Relaxed surfaces of La11Al12O35 (Amm2)

Miller indices refer to the conventional cell with roughly a = 11.4 Å, b = 10.7 Å, c = 10.7 Å. A slab's termination, or an adsorbate's site, needn't be the most stable one. Unless it was free, the lattice is the bulk crystal's, which may come from another functional.

A (100) slab (12 Al, 11 La and 35 O atoms), relaxed in r2SCAN with the first 30 atoms held:
58
Lattice="7.5621 0 0 -0.0067 7.5621 0 0 0 27.023" pbc="T T F"
Al 5.765 1.896 11.374
Al 5.728 5.733 11.428
Al 1.891 5.766 11.374
O 5.626 0.036 11.498
O 1.976 0.076 11.489
O 0.074 1.976 11.489
O 5.684 3.812 11.494
O 0.031 5.626 11.498
O 3.807 5.688 11.494
Al 1.895 1.897 11.615
La 0.01 0.01 13.284
La 3.829 0.018 13.344
O 5.66 1.917 13.311
La 0.014 3.829 13.344
La 3.833 3.837 13.335
O 1.912 5.661 13.311
O 1.967 1.969 13.389
O 5.711 5.716 13.353
O 1.918 0.024 15.237
O 5.71 0.034 15.237
O 0.023 1.918 15.237
Al 1.927 1.929 15.237
O 3.823 1.923 15.237
Al 5.698 1.914 15.237
O 1.919 3.825 15.237
O 5.7 3.816 15.237
O 0.029 5.71 15.237
Al 1.909 5.7 15.237
O 3.811 5.704 15.237
Al 5.711 5.716 15.237
O 5.477 2.035 9.521
O 2.194 2.085 9.473
O 2.011 5.499 9.515
O 5.608 5.475 9.522
La 3.777 0.182 9.738
La 3.818 3.843 9.725
La 0.091 3.866 9.744
O 3.802 1.922 11.533
O 1.913 3.799 11.504
O 2.075 1.924 17.132
O 5.549 1.921 17.138
La 3.814 3.859 17.127
O 1.887 5.706 17.139
O 5.735 5.71 17.136
La 3.806 7.552 17.134
La 0.029 3.878 17.163
La 0.033 7.537 17.15
O 0.034 1.924 18.841
Al 1.741 1.925 18.896
Al 5.888 1.922 18.898
O 3.811 5.705 18.948
O 5.559 0.148 19.035
O 2.075 0.152 19.029
O 2.068 3.699 19.029
O 5.559 3.699 19.028
O 0.031 5.706 18.993
Al 1.961 5.704 18.976
Al 5.662 5.712 18.976

A (100) slab (12 Al, 11 La and 35 O atoms), relaxed in r2SCAN with the first 20 atoms held:
58
Lattice="7.5621 0 0 -0.0067 7.5621 0 0 0 25.2971" pbc="T T F"
La 0.01 0.01 11.558
La 3.829 0.018 11.618
O 5.66 1.917 11.586
La 0.014 3.829 11.618
La 3.833 3.837 11.609
O 1.912 5.661 11.586
O 5.711 5.716 11.627
O 1.967 1.969 11.663
O 1.918 0.024 13.511
O 5.71 0.034 13.511
O 0.023 1.918 13.511
Al 1.927 1.929 13.511
O 3.823 1.923 13.511
Al 5.698 1.914 13.511
O 1.919 3.825 13.511
O 5.7 3.816 13.511
O 0.029 5.71 13.511
Al 1.909 5.7 13.511
O 3.811 5.704 13.511
Al 5.711 5.716 13.511
O 5.658 2.252 7.683
O 5.53 5.534 7.739
O 2.247 5.66 7.683
La 3.873 3.877 7.97
La 7.408 3.936 7.987
La 3.929 7.412 7.987
O 3.727 1.916 9.46
O 1.913 3.728 9.46
O 5.613 0.034 9.643
O 2.009 0.067 9.625
Al 5.751 1.9 9.63
O 0.066 2.009 9.625
O 0.029 5.613 9.643
Al 1.895 5.753 9.63
O 5.681 3.826 9.735
O 3.821 5.685 9.735
Al 5.731 5.736 9.753
Al 1.889 1.89 9.885
O 1.922 1.924 15.389
O 5.705 1.924 15.393
O 1.919 5.707 15.393
O 5.702 5.707 15.39
La 0.036 0.036 15.556
La 3.813 0.034 15.565
La 0.03 3.813 15.565
La 3.812 3.815 15.559
O 1.925 0.035 17.292
O 5.705 0.034 17.293
O 0.033 1.925 17.292
Al 1.923 1.924 17.254
O 3.813 1.924 17.291
Al 5.704 1.924 17.254
O 1.921 3.814 17.291
O 5.702 3.815 17.291
O 0.029 5.705 17.293
Al 1.919 5.706 17.254
O 3.81 5.706 17.291
Al 5.702 5.707 17.254

A (011) slab (24 Al, 22 La and 70 O atoms), relaxed in r2SCAN with the first 58 atoms held:
116
Lattice="7.5621 0 0 0 11.383 0 0 0 28.944" pbc="T T F"
O 5.618 0 11.547
O 0.031 1.952 11.55
O 0.031 9.431 11.55
O 2.037 0 11.627
O 3.807 1.948 11.611
O 1.912 3.766 11.585
O 5.711 3.807 11.64
O 0.029 5.691 11.634
Al 1.909 5.691 11.624
O 3.811 5.691 11.627
Al 5.711 5.691 11.64
O 1.912 7.617 11.585
O 5.711 7.576 11.64
O 3.807 9.435 11.611
Al 1.891 1.828 11.69
Al 5.728 1.882 11.657
Al 5.728 9.501 11.657
Al 1.891 9.555 11.69
La 3.921 0 13.461
O 5.619 1.952 13.522
La 0.003 3.738 13.496
La 3.822 3.798 13.504
O 1.912 5.691 13.51
O 5.703 5.691 13.52
La 0.003 7.645 13.496
La 3.822 7.585 13.504
O 5.619 9.431 13.522
O 1.969 1.943 13.562
O 1.969 9.44 13.562
O 3.719 1.726 15.405
Al 5.758 1.828 15.382
Al 1.889 2.069 15.383
O 5.653 3.766 15.403
O 0.016 5.691 15.404
Al 1.92 5.691 15.415
O 3.816 5.691 15.408
Al 5.692 5.691 15.4
O 5.653 7.617 15.403
Al 1.889 9.314 15.383
Al 5.758 9.555 15.382
O 3.719 9.657 15.405
O 5.695 0 15.528
O 0.067 1.943 15.462
O 1.96 3.843 15.455
O 1.96 7.54 15.455
O 0.067 9.44 15.462
O 1.909 1.726 17.213
O 1.909 9.657 17.213
La 3.847 0 17.343
O 5.678 1.948 17.298
La 0.008 3.798 17.315
La 3.827 3.789 17.323
O 1.912 5.691 17.311
O 5.694 5.691 17.302
La 0.008 7.585 17.315
La 3.827 7.594 17.323
O 5.678 9.435 17.298
La 7.527 0 17.414
O 0.133 1.799 7.816
O 3.697 1.788 7.806
O 5.7 3.76 7.846
O 5.7 7.623 7.846
O 0.133 9.584 7.816
O 3.697 9.595 7.806
O 5.712 0 7.872
Al 5.72 1.863 7.896
Al 1.915 2.162 7.934
O 1.922 3.895 7.896
O 0.006 5.691 7.85
O 3.835 5.691 7.862
Al 5.7 5.691 7.901
O 1.922 7.488 7.896
Al 1.915 9.221 7.934
Al 5.72 9.52 7.896
Al 1.924 5.691 7.953
La 3.837 0 9.715
O 1.922 1.77 9.696
O 5.691 1.922 9.725
La 0.003 3.805 9.718
La 3.84 3.794 9.728
La 0.003 7.578 9.718
La 3.84 7.589 9.728
O 5.691 9.461 9.725
O 1.922 9.613 9.696
La 7.549 0 9.825
O 1.917 5.691 9.775
O 5.702 5.691 9.752
O 1.898 3.792 19.126
O 1.898 7.591 19.126
O 5.592 0 19.203
O 3.792 1.949 19.174
Al 5.707 1.897 19.244
O 0.026 1.966 19.211
O 5.716 3.818 19.219
O 0.024 5.691 19.249
Al 1.902 5.691 19.186
O 3.808 5.691 19.239
Al 5.716 5.691 19.242
O 5.716 7.565 19.219
O 0.026 9.417 19.211
O 3.792 9.434 19.174
Al 5.707 9.486 19.244
Al 1.902 1.848 19.287
Al 1.902 9.535 19.287
O 2.064 0 19.357
La 0.064 3.703 20.941
La 0.064 7.68 20.941
La 3.927 0 20.952
La 3.809 3.779 20.952
La 3.809 7.604 20.952
O 5.466 2.058 21.164
O 2.049 2.226 21.191
O 1.86 5.691 21.157
O 5.732 5.691 21.209
O 2.049 9.157 21.191
O 5.466 9.325 21.164

A (211) slab (36 Al, 33 La and 105 O atoms), relaxed in r2SCAN with the first 81 atoms held:
174
Lattice="7.5621 0 0 0.0134 18.9292 0 0 0 30.7168" pbc="T T F"
O 1.916 4.905 12.139
La 0.021 14.389 12.334
La 3.84 14.388 12.346
O 5.684 4.971 12.367
Al 1.902 16.972 12.554
O 5.66 7.578 12.68
O 0.081 16.985 12.702
Al 5.771 17.118 12.746
O 1.967 7.583 12.773
O 3.732 17.161 12.841
La 3.921 0.823 13.051
O 1.918 10.248 13.081
O 5.71 10.241 13.087
Al 1.891 3.337 13.447
Al 5.728 3.396 13.47
O 0.031 3.524 13.462
O 3.807 3.472 13.495
O 1.919 12.945 13.462
O 5.718 12.876 13.461
O 5.691 15.515 13.802
La 0.014 6.07 13.855
La 3.833 6.058 13.853
O 1.923 15.716 13.929
O 0.023 8.735 14.22
Al 1.927 8.727 14.226
O 3.823 8.732 14.222
Al 5.698 8.738 14.217
O 5.708 18.101 14.294
O 5.619 1.949 14.648
La 0.01 11.434 14.633
La 3.829 11.392 14.59
O 1.969 1.911 14.664
O 1.912 4.586 14.932
O 3.813 14.016 14.93
O 0.037 14.063 14.889
O 5.711 4.568 14.998
Al 5.734 14.02 15.01
Al 1.898 14.025 15.073
O 1.919 7.212 15.366
O 5.7 7.219 15.361
La 7.54 16.594 15.428
La 3.86 16.651 15.385
O 3.719 0.307 15.599
Al 5.758 0.387 15.667
O 1.967 9.806 15.727
O 0.067 0.392 15.807
O 5.66 9.894 15.758
Al 1.889 0.532 15.86
La 0.003 3.043 16.059
La 3.822 3.073 16.111
O 1.976 12.461 16.107
O 5.626 12.488 16.075
O 5.625 15.239 16.448
O 0.029 5.705 16.5
Al 1.909 5.713 16.494
O 3.811 5.71 16.496
Al 5.711 5.7 16.504
O 2.044 15.175 16.496
O 1.923 17.792 16.687
La 0.014 8.347 16.882
La 3.833 8.346 16.894
O 5.691 17.858 16.915
Al 1.895 10.93 17.101
O 5.653 1.536 17.228
O 0.074 10.943 17.25
O 1.96 1.541 17.321
Al 5.765 11.076 17.293
O 3.726 11.119 17.389
O 1.912 4.206 17.628
O 5.703 4.199 17.634
La 3.928 13.71 17.599
O 5.711 6.834 18.009
O 1.912 6.902 18.009
Al 1.898 16.225 17.995
Al 5.734 16.284 18.017
O 0.037 16.411 18.009
O 3.813 16.359 18.043
O 5.684 9.473 18.349
La 0.008 0.028 18.403
La 3.827 0.016 18.401
O 1.916 9.674 18.476
O 5.683 11.223 8.095
O 1.901 13.296 8.392
O 0.2 9.634 8.783
O 3.673 9.611 8.781
Al 5.634 9.59 8.98
O 5.743 18.517 9.143
Al 1.934 9.361 9.175
La 0.021 12.008 9.195
La 3.807 12.079 9.203
O 4.008 14.951 9.359
O 7.473 14.986 9.459
Al 1.863 14.562 9.641
O 1.886 3.002 9.685
O 5.726 4.932 9.844
Al 5.719 14.825 9.851
O 5.698 8.057 10.009
La 3.907 17.564 10.075
O 0.031 1.138 10.24
O 1.914 8.015 10.241
La 7.543 17.619 10.215
O 3.795 1.081 10.251
O 1.949 10.778 10.33
Al 5.731 0.978 10.467
O 5.689 10.546 10.537
Al 1.877 1.39 10.569
O 5.715 13.274 10.681
La 7.539 3.813 10.836
La 3.801 3.859 10.762
O 1.979 15.942 10.923
Al 5.697 6.405 10.966
O 1.929 13.398 10.973
O 0.061 6.425 11.223
O 3.766 6.396 11.164
O 5.659 16.023 11.164
Al 1.916 6.566 11.309
O 1.975 18.503 11.324
La 3.877 8.992 11.578
La 7.506 9.001 11.554
O 5.634 18.546 11.645
O 5.594 2.369 11.68
O 0.026 11.806 11.903
O 3.827 11.842 11.933
Al 5.71 11.713 11.96
Al 1.921 11.768 11.964
O 2.097 2.185 12.099
Al 1.938 2.672 18.799
O 3.82 2.717 18.788
Al 5.696 2.711 18.784
O 0.035 2.762 18.819
O 5.735 12.07 19.039
La 3.832 5.342 19.05
La 0.018 5.369 19.06
O 1.766 12.014 19.15
O 5.596 14.874 19.237
O 3.82 7.918 19.445
O 2.019 14.938 19.362
O 1.916 17.599 19.416
O 5.721 17.569 19.423
Al 1.893 8.032 19.538
O 7.565 8.042 19.471
Al 5.702 8.024 19.609
La 3.768 10.601 19.844
O 1.904 1.186 19.874
La 0.049 10.454 19.867
O 5.719 1.296 20.098
O 5.654 4.033 20.136
Al 1.659 13.428 20.067
Al 5.995 13.442 20.109
O 2.041 3.811 20.426
O 1.959 6.518 20.558
O 3.448 12.99 20.638
O 0.054 13.491 20.82
La 3.835 16.148 20.838
La 0.115 16.246 20.805
O 5.518 6.452 20.917
O 2.127 9.213 21.024
O 5.458 9.253 21.004
Al 5.716 18.491 20.958
O 3.901 18.733 21.071
O 7.54 18.731 21.105
Al 1.966 18.712 21.196
O 4.637 13.528 21.373
La 0.077 2.257 21.479
La 3.811 2.311 21.501
Al 1.827 5.144 21.618
Al 5.91 4.825 21.717
O 0.123 4.892 21.889
O 5.738 16.91 21.891
O 1.957 16.989 21.915
La 3.744 7.669 21.953
O 1.931 1.228 22.394
O 3.322 5.363 22.469
O 5.624 3.304 22.593

A (001) slab (24 Al, 22 La and 70 O atoms), relaxed in r2SCAN with the first 46 atoms held:
116
Lattice="10.6992 0 0 0 11.383 0 0 0 26.3402" pbc="T T F"
La 5.35 3.738 11.806
O 2.649 3.766 11.803
O 8.05 3.766 11.803
Al 2.678 5.691 11.829
Al 8.021 5.691 11.829
O 2.649 7.617 11.803
La 5.35 7.645 11.806
O 8.05 7.617 11.803
La 0 0 11.899
O 2.59 0 11.922
O 8.109 0 11.922
Al 2.738 1.828 11.863
Al 7.961 1.828 11.863
La 0 3.789 11.871
La 0 7.594 11.871
Al 2.738 9.555 11.863
Al 7.961 9.555 11.863
O 1.327 1.948 13.161
O 4.005 1.943 13.242
O 6.694 1.943 13.242
O 9.372 1.948 13.161
O 1.335 5.691 13.175
O 4.01 5.691 13.165
O 6.69 5.691 13.165
O 9.364 5.691 13.175
O 1.327 9.435 13.161
O 4.005 9.44 13.242
O 6.694 9.44 13.242
O 9.372 9.435 13.161
O 0 0 14.396
Al 5.35 2.069 14.473
O 0 3.807 14.527
La 2.654 3.798 14.51
La 8.046 3.798 14.51
Al 0 5.691 14.527
Al 5.35 5.691 14.518
O 0 7.576 14.527
La 2.654 7.585 14.51
La 8.046 7.585 14.51
Al 5.35 9.314 14.473
La 2.554 0 14.55
La 8.146 0 14.55
Al 0 1.882 14.551
O 5.35 3.843 14.575
O 5.35 7.54 14.575
Al 0 9.501 14.551
O 1.45 1.778 8.087
O 9.113 1.845 8.081
O 6.97 5.691 8.115
O 9.113 9.538 8.081
O 1.45 9.604 8.087
O 1.683 5.691 8.152
O 5.363 0 8.811
O 5.302 3.528 8.935
O 5.302 7.855 8.935
Al 10.643 2.131 9.033
Al 10.643 9.252 9.033
La 2.571 3.747 9.073
La 8.037 3.766 9.099
O 10.617 3.916 9.139
O 10.617 7.467 9.139
La 2.571 7.636 9.073
La 8.037 7.617 9.099
La 2.476 0 9.197
La 8.17 0 9.172
Al 5.545 5.691 9.165
Al 0.199 5.691 9.252
Al 5.337 1.733 9.458
Al 5.337 9.65 9.458
O 3.973 5.691 10.111
O 9.218 5.691 10.29
O 3.893 1.863 10.387
O 6.806 1.917 10.363
O 3.893 9.52 10.387
O 6.806 9.466 10.363
O 1.253 1.848 10.517
O 9.462 1.753 10.512
O 1.253 9.535 10.517
O 9.462 9.63 10.512
O 1.259 5.691 10.675
O 6.519 5.691 10.653
O 3.826 5.691 15.628
O 6.641 1.713 15.714
O 4.029 1.832 15.735
O 9.275 5.691 15.67
O 4.029 9.551 15.735
O 6.641 9.67 15.714
O 1.36 1.968 15.869
O 9.326 2.013 15.886
O 1.36 9.415 15.869
O 9.326 9.37 15.886
O 1.185 5.691 16.047
O 6.627 5.691 16.046
O 2.634 0 17.126
Al 2.776 1.814 17.05
Al 7.867 1.807 17.053
La 10.653 3.822 17.11
Al 2.896 5.691 17.13
Al 8.182 5.691 17.091
La 10.653 7.561 17.11
Al 2.776 9.569 17.05
Al 7.867 9.576 17.053
O 8.125 0 17.155
O 2.519 3.834 17.23
O 8.013 3.79 17.189
O 2.519 7.549 17.23
O 8.013 7.593 17.189
La 5.317 3.647 17.49
La 5.317 7.736 17.49
La 5.306 0 18.038
O 4.359 5.691 18.218
O 9.714 5.691 18.153
O 3.927 1.935 18.401
O 6.699 1.881 18.401
O 3.927 9.448 18.401
O 6.699 9.502 18.401
